Relaxed structures from a DFT study of the reaction H(g) + F* → HF(g) (abstraction by a radical) at a surface Si atom at a step's edge on otherwise H-covered 4H-SiC(000-1) with bilayer steps

They can include metastable forms and reference structures, such as a clean host or a free molecule. Learned potentials proposed many of the starting structures, and made any amorphous part.

A slab (C80FH71Si80), relaxed in r2SCAN+rVV10 with the first 96 atoms held:
232
Lattice="12.2996 0 0 0 21.3035 0 0 0 20" pbc="T T F"
H 0 0 6
H 3.075 0 6
H 6.15 0 6
H 9.225 0 6
H 1.537 2.663 6
H 4.612 2.663 6
H 7.687 2.663 6
H 10.762 2.663 6
H 0 5.326 6
H 3.075 5.326 6
H 6.15 5.326 6
H 9.225 5.326 6
H 1.537 7.989 6
H 4.612 7.989 6
H 7.687 7.989 6
H 10.762 7.989 6
H 0 10.652 6
H 3.075 10.652 6
H 6.15 10.652 6
H 9.225 10.652 6
H 1.537 13.315 6
H 4.612 13.315 6
H 7.687 13.315 6
H 10.762 13.315 6
H 0 15.978 6
H 3.075 15.978 6
H 6.15 15.978 6
H 9.225 15.978 6
H 1.537 18.641 6
H 4.612 18.641 6
H 7.687 18.641 6
H 10.762 18.641 6
Si 0 0 7.49
Si 3.075 0 7.49
Si 6.15 0 7.49
Si 9.225 0 7.49
Si 1.537 2.663 7.49
Si 4.612 2.663 7.49
Si 7.687 2.663 7.49
Si 10.762 2.663 7.49
Si 0 5.326 7.49
Si 3.075 5.326 7.49
Si 6.15 5.326 7.49
Si 9.225 5.326 7.49
Si 1.537 7.989 7.49
Si 4.612 7.989 7.49
Si 7.687 7.989 7.49
Si 10.762 7.989 7.49
Si 0 10.652 7.49
Si 3.075 10.652 7.49
Si 6.15 10.652 7.49
Si 9.225 10.652 7.49
Si 1.537 13.315 7.49
Si 4.612 13.315 7.49
Si 7.687 13.315 7.49
Si 10.762 13.315 7.49
Si 0 15.978 7.49
Si 3.075 15.978 7.49
Si 6.15 15.978 7.49
Si 9.225 15.978 7.49
Si 1.537 18.641 7.49
Si 4.612 18.641 7.49
Si 7.687 18.641 7.49
Si 10.762 18.641 7.49
C 0 1.775 8.117
C 3.075 1.775 8.117
C 6.15 1.775 8.117
C 9.225 1.775 8.117
C 1.537 4.438 8.117
C 4.612 4.438 8.117
C 7.687 4.438 8.117
C 10.762 4.438 8.117
C 0 7.101 8.117
C 3.075 7.101 8.117
C 6.15 7.101 8.117
C 9.225 7.101 8.117
C 1.537 9.764 8.117
C 4.612 9.764 8.117
C 7.687 9.764 8.117
C 10.762 9.764 8.117
C 0 12.427 8.117
C 3.075 12.427 8.117
C 6.15 12.427 8.117
C 9.225 12.427 8.117
C 1.537 15.09 8.117
C 4.612 15.09 8.117
C 7.687 15.09 8.117
C 10.762 15.09 8.117
C 0 17.753 8.117
C 3.075 17.753 8.117
C 6.15 17.753 8.117
C 9.225 17.753 8.117
C 1.537 20.416 8.117
C 4.612 20.416 8.117
C 7.687 20.416 8.117
C 10.762 20.416 8.117
Si 0 1.779 10.002
Si 3.075 1.779 10.002
Si 6.15 1.78 10.003
Si 9.225 1.779 10.002
Si 1.538 4.441 9.999
Si 4.612 4.441 9.998
Si 7.688 4.441 9.998
Si 10.762 4.441 9.999
Si 0 7.103 10
Si 3.075 7.102 10
Si 6.15 7.098 10.002
Si 9.224 7.101 10
Si 1.537 9.76 10
Si 4.61 9.76 9.999
Si 7.689 9.76 9.999
Si 10.762 9.76 10
Si 0 12.422 9.998
Si 3.074 12.422 9.998
Si 6.15 12.423 9.998
Si 9.225 12.422 9.998
Si 1.537 15.089 10.008
Si 4.612 15.089 10.008
Si 7.687 15.089 10.008
Si 10.762 15.089 10.008
Si 0 17.747 10.014
Si 3.075 17.747 10.014
Si 6.15 17.747 10.014
Si 9.225 17.747 10.014
Si 1.538 20.422 9.986
Si 4.613 20.423 9.986
Si 7.687 20.422 9.986
Si 10.762 20.422 9.986
C 1.537 0.889 10.591
C 4.612 0.889 10.591
C 7.687 0.889 10.591
C 10.762 0.889 10.591
C 0 3.555 10.591
C 3.075 3.554 10.591
C 6.15 3.555 10.591
C 9.225 3.554 10.591
C 1.537 6.216 10.583
C 4.611 6.215 10.582
C 7.689 6.215 10.581
C 10.762 6.216 10.583
C 0 8.874 10.632
C 3.075 8.873 10.632
C 6.15 8.872 10.642
C 9.225 8.874 10.632
C 1.538 11.533 10.63
C 4.612 11.533 10.629
C 7.687 11.533 10.629
C 10.762 11.533 10.63
C 0 14.194 10.628
C 3.075 14.194 10.629
C 6.15 14.194 10.629
C 9.225 14.194 10.629
C 0 19.537 10.567
C 3.075 19.537 10.567
C 6.15 19.537 10.568
C 9.225 19.537 10.567
C 1.537 16.866 10.664
C 4.613 16.866 10.664
C 7.687 16.866 10.664
C 10.762 16.866 10.664
H 1.538 0.883 11.692
H 4.612 0.883 11.692
H 7.687 0.884 11.692
H 10.762 0.883 11.692
H 0 3.558 11.692
H 3.076 3.559 11.692
H 6.15 3.561 11.692
H 9.224 3.558 11.692
H 1.538 6.2 11.682
H 4.618 6.2 11.68
H 7.682 6.2 11.68
H 10.762 6.199 11.682
H 0 19.584 11.661
H 3.075 19.584 11.661
H 6.15 19.584 11.661
H 9.225 19.584 11.661
Si 0 8.868 12.513
Si 3.073 8.865 12.513
Si 6.15 8.902 12.507
Si 9.226 8.865 12.513
Si 1.537 11.516 12.52
Si 4.611 11.519 12.518
Si 7.688 11.519 12.518
Si 10.763 11.516 12.52
Si 0 14.173 12.516
Si 3.075 14.173 12.517
Si 6.15 14.174 12.517
Si 9.225 14.174 12.517
Si 1.537 16.842 12.564
Si 4.612 16.842 12.564
Si 7.687 16.843 12.564
Si 10.762 16.842 12.564
H 0 7.467 13.039
H 3.066 7.466 13.037
H 9.233 7.466 13.038
F 6.15 7.402 13.116
C 1.538 9.737 13.121
C 4.615 9.734 13.12
C 7.684 9.735 13.119
C 10.761 9.737 13.121
C 0 12.398 13.116
C 3.075 12.397 13.117
C 6.15 12.398 13.116
C 9.225 12.397 13.117
C 1.537 15.049 13.115
C 4.612 15.049 13.115
C 7.687 15.05 13.115
C 10.762 15.049 13.115
C 0 17.6 13.313
C 3.075 17.6 13.313
C 6.15 17.6 13.313
C 9.225 17.6 13.313
H 0 18.69 13.3
H 3.075 18.69 13.298
H 6.149 18.691 13.298
H 9.225 18.691 13.299
H 1.538 9.739 14.221
H 4.623 9.741 14.219
H 7.676 9.742 14.219
H 10.762 9.739 14.22
H 0 12.405 14.217
H 3.075 12.404 14.217
H 6.15 12.405 14.217
H 9.224 12.404 14.217
H 1.537 15.038 14.216
H 4.612 15.038 14.216
H 7.688 15.038 14.216
H 10.762 15.038 14.216
H 0 17.3 14.37
H 3.074 17.301 14.37
H 6.149 17.302 14.37
H 9.225 17.302 14.37
